Relaxed structures from a DFT study of P on Al's site in Al2O3 (R-3c)

They can include metastable forms and reference structures, such as a clean host or a free molecule. Learned potentials proposed many of the starting structures, and made any amorphous part.

A periodic cell (Al75O114P, charge -3, net moment 1 μB), relaxed in HSE06:
190
Lattice="4.7596 10.9917 -4.3321 7.1393 -9.6178 -4.3321 -11.8989 -1.374 -4.3321" pbc="T T T"
Al -0.003 -0.001 -10.897
Al -0.011 -2.744 -10.589
Al -2.379 1.379 -10.598
Al 2.375 1.36 -10.593
O -0.931 -4.138 -9.751
O -3.123 -2.87 -9.753
O -0.759 -1.316 -9.785
O 4.038 -1.272 -9.759
O -3.335 -0.006 -9.775
O 1.513 -0.001 -9.785
O -0.764 1.316 -9.797
O 4.045 1.26 -9.762
O -3.123 2.876 -9.761
O -0.923 4.138 -9.761
O -3.114 -5.385 -9.746
O 1.656 -2.868 -9.744
O 6.214 -0.009 -9.749
O 1.648 2.867 -9.747
O -3.104 5.39 -9.75
O 8.716 1.237 -9.649
Al -2.354 -1.364 -8.954
Al -4.76 -5.508 -8.9
Al -0.014 -5.503 -8.909
Al 7.145 -1.372 -8.896
Al 2.352 -1.337 -8.927
Al -0.025 2.705 -8.943
Al 4.762 2.729 -8.905
Al -4.759 2.757 -8.908
Al -2.385 6.881 -8.899
Al -4.764 -8.275 -8.404
Al -2.388 -4.122 -8.435
Al 2.388 -4.114 -8.431
Al -4.76 -0.007 -8.432
Al 4.769 -0.012 -8.445
Al 9.539 0.01 -8.392
Al -2.386 4.141 -8.448
Al 2.372 4.114 -8.428
Al -4.787 8.255 -8.405
O -1.839 -0.057 -7.684
O -3.83 -9.623 -7.557
O -1.648 -8.36 -7.574
O -6.43 -8.334 -7.595
O -4.043 -6.758 -7.57
O 0.727 -6.781 -7.583
O -6.217 -5.489 -7.582
O -1.467 -5.521 -7.601
O 3.293 -5.49 -7.577
O 0.738 -4.283 -7.593
O -4.032 -4.241 -7.578
O 5.488 -4.233 -7.584
O 3.136 -2.653 -7.575
O -6.41 -2.64 -7.576
O -1.66 -2.645 -7.62
O 7.862 -2.646 -7.581
O 0.964 -1.484 -7.569
O -3.872 -1.394 -7.581
O 5.689 -1.38 -7.583
O 10.425 -1.403 -7.587
O -6.402 -0.111 -7.572
O 3.141 -0.121 -7.639
O 7.866 -0.133 -7.565
Al -0.046 -0.008 -7.628
O -4.075 1.51 -7.594
O 5.512 1.486 -7.608
O 10.242 1.492 -7.555
O 0.788 1.573 -7.572
O -6.243 2.754 -7.583
O -1.472 2.787 -7.643
O 3.324 2.758 -7.587
O 8.054 2.759 -7.575
O -4.051 4.033 -7.606
O 5.498 4.017 -7.584
O 0.727 4.052 -7.582
O -6.421 5.599 -7.57
O -1.657 5.622 -7.586
O 3.104 5.591 -7.572
O -3.833 6.877 -7.569
O 0.922 6.873 -7.585
O -6.419 8.122 -7.556
O -1.647 8.132 -7.585
O -4.009 9.728 -7.596
Al -7.167 1.361 -6.752
Al -7.136 -6.868 -6.747
Al -2.391 -6.884 -6.742
Al 2.394 -6.882 -6.749
Al -0.016 -2.882 -6.719
Al -4.774 -2.755 -6.737
Al 4.776 -2.762 -6.737
Al 9.511 -2.755 -6.74
Al 2.489 1.367 -6.699
Al 7.147 1.372 -6.745
Al -2.454 1.481 -6.725
Al -4.769 5.507 -6.741
Al -0.005 5.532 -6.739
Al 4.758 5.502 -6.74
Al -2.383 9.613 -6.745
Al 0.01 -5.574 -6.259
Al -4.757 -5.496 -6.255
Al 4.76 -5.506 -6.26
Al -7.147 -1.374 -6.26
Al -2.427 -1.361 -6.266
Al 7.134 -1.373 -6.252
Al -9.53 2.736 -6.253
Al -4.823 2.765 -6.262
Al 0.039 2.847 -6.28
Al 4.801 2.785 -6.261
Al -2.387 6.87 -6.255
Al 2.386 6.864 -6.256
Al 2.382 -9.621 -6.248
Al 2.425 -1.411 -6.241
Al 7.138 6.873 -6.249
O 2.02 0.122 -5.455
O -1.082 1.733 -5.461
O 1.645 -8.134 -5.419
O 6.419 -8.111 -5.375
O -0.926 -6.911 -5.42
O 3.837 -6.885 -5.419
O -3.106 -5.609 -5.416
O 1.665 -5.631 -5.418
O 6.405 -5.594 -5.411
O -0.718 -4.167 -5.423
O -5.495 -4.014 -5.415
O 4.038 -4.026 -5.407
O -8.05 -2.753 -5.41
O -3.326 -2.758 -5.416
O 1.478 -2.78 -5.397
O 6.234 -2.761 -5.415
O -0.823 -1.865 -5.441
O -10.243 -1.506 -5.388
O -5.499 -1.483 -5.405
O 4.084 -1.519 -5.415
O -7.883 0.111 -5.415
O -3.165 0.144 -5.418
O 6.401 0.11 -5.415
O -5.717 1.375 -5.418
O 3.957 1.451 -5.427
O -7.877 2.634 -5.418
O 1.657 2.644 -5.404
O -3.223 2.698 -5.433
O 6.429 2.653 -5.423
O -5.516 4.245 -5.423
O -0.732 4.302 -5.425
O 4.035 4.251 -5.417
O -3.304 5.493 -5.417
O 1.465 5.497 -5.407
O 6.215 5.493 -5.417
O -0.729 6.78 -5.42
O 4.038 6.76 -5.412
O 1.637 8.334 -5.407
O 3.812 9.605 -5.375
P -0.352 -0.058 -5.336
O -10.432 1.418 -5.349
O 6.443 8.314 -5.346
Al 4.779 -8.268 -4.575
Al -2.347 -4.122 -4.58
Al 2.382 -4.136 -4.562
Al -9.552 -0.017 -4.574
Al -4.775 0.018 -4.557
Al 4.731 0.027 -4.582
Al -2.39 4.093 -4.582
Al 2.387 4.099 -4.556
Al 4.76 8.268 -4.566
Al 2.392 -6.879 -4.101
Al -4.756 -2.743 -4.093
Al 4.763 -2.744 -4.09
Al 2.254 1.302 -4.067
Al -7.159 1.36 -4.102
Al -0.002 5.494 -4.092
Al 4.749 5.508 -4.096
Al 0.037 -2.694 -4.023
Al -2.304 1.303 -4.045
O 3.11 -5.388 -3.252
O -6.224 -0.002 -3.251
O 0.931 -4.14 -3.24
O -1.657 -2.886 -3.227
O 3.124 -2.872 -3.233
O -4.048 -1.272 -3.231
O 3.322 -0.004 -3.228
O -4.045 1.26 -3.249
O -1.669 2.877 -3.234
O 3.095 2.852 -3.25
O 0.915 4.135 -3.235
O 3.104 5.379 -3.247
O 0.762 -1.384 -3.081
O 0.782 1.345 -3.09
O -1.634 0.05 -2.987
Al 2.382 -1.379 -2.367
Al -0.005 2.75 -2.365
Al -2.4 -1.393 -2.344
Al -0.013 -0.006 -2.106
